Relaxed crystal structures

Nb2TeSe2 (P21/m), relaxed in r2SCAN:
{"group": "P2_1/m", "cell": {"a": 6.754, "b": 3.586, "c": 9.533, "beta": 104.86}, "sites": [["Nb", "2e", 0.1153, 0.25, 0.1253], ["Nb", "2e", 0.3324, 0.25, 0.5083], ["Te", "2e", 0.9811, 0.25, 0.6609], ["Se", "2e", 0.512, 0.25, 0.3], ["Se", "2e", 0.7312, 0.25, 0.0068]]}

Ta2TeS2 (P21/m), relaxed in r2SCAN:
{"group": "P2_1/m", "cell": {"a": 6.531, "b": 3.526, "c": 9.404, "beta": 106.04}, "sites": [["Ta", "2e", 0.1204, 0.25, 0.1229], ["Ta", "2e", 0.3378, 0.25, 0.5141], ["Te", "2e", 0.9891, 0.25, 0.6653], ["S", "2e", 0.4985, 0.25, 0.3072], ["S", "2e", 0.7389, 0.25, -0.0024]]}

Ta2SeS2 (P21/m), relaxed in r2SCAN:
{"group": "P2_1/m", "cell": {"a": 6.346, "b": 3.401, "c": 9.041, "beta": 104.09}, "sites": [["Ta", "2e", 0.1203, 0.25, 0.1312], ["Ta", "2e", 0.3261, 0.25, 0.5096], ["Se", "2e", 0.9731, 0.25, 0.659], ["S", "2e", 0.5136, 0.25, 0.3019], ["S", "2e", 0.7381, 0.25, 0.0101]]}

Mo2SbS2 (P21/m), relaxed in r2SCAN:
{"group": "P2_1/m", "cell": {"a": 6.558, "b": 3.203, "c": 9.496, "beta": 105.7}, "sites": [["Mo", "2e", 0.1032, 0.25, 0.1128], ["Mo", "2e", 0.3397, 0.25, 0.5209], ["Sb", "2e", 0.0016, 0.25, 0.6611], ["S", "2e", 0.4723, 0.25, 0.3113], ["S", "2e", 0.7356, 0.25, 0.0056]]}

Mo2AsS2 (P21/m), relaxed in r2SCAN:
{"group": "P2_1/m", "cell": {"a": 6.323, "b": 3.201, "c": 8.761, "beta": 103.33}, "sites": [["Mo", "2e", 0.1084, 0.25, 0.1228], ["Mo", "2e", 0.3237, 0.25, 0.5139], ["As", "2e", 0.9857, 0.25, 0.6539], ["S", "2e", 0.4975, 0.25, 0.3021], ["S", "2e", 0.7337, 0.25, 0.0168]]}
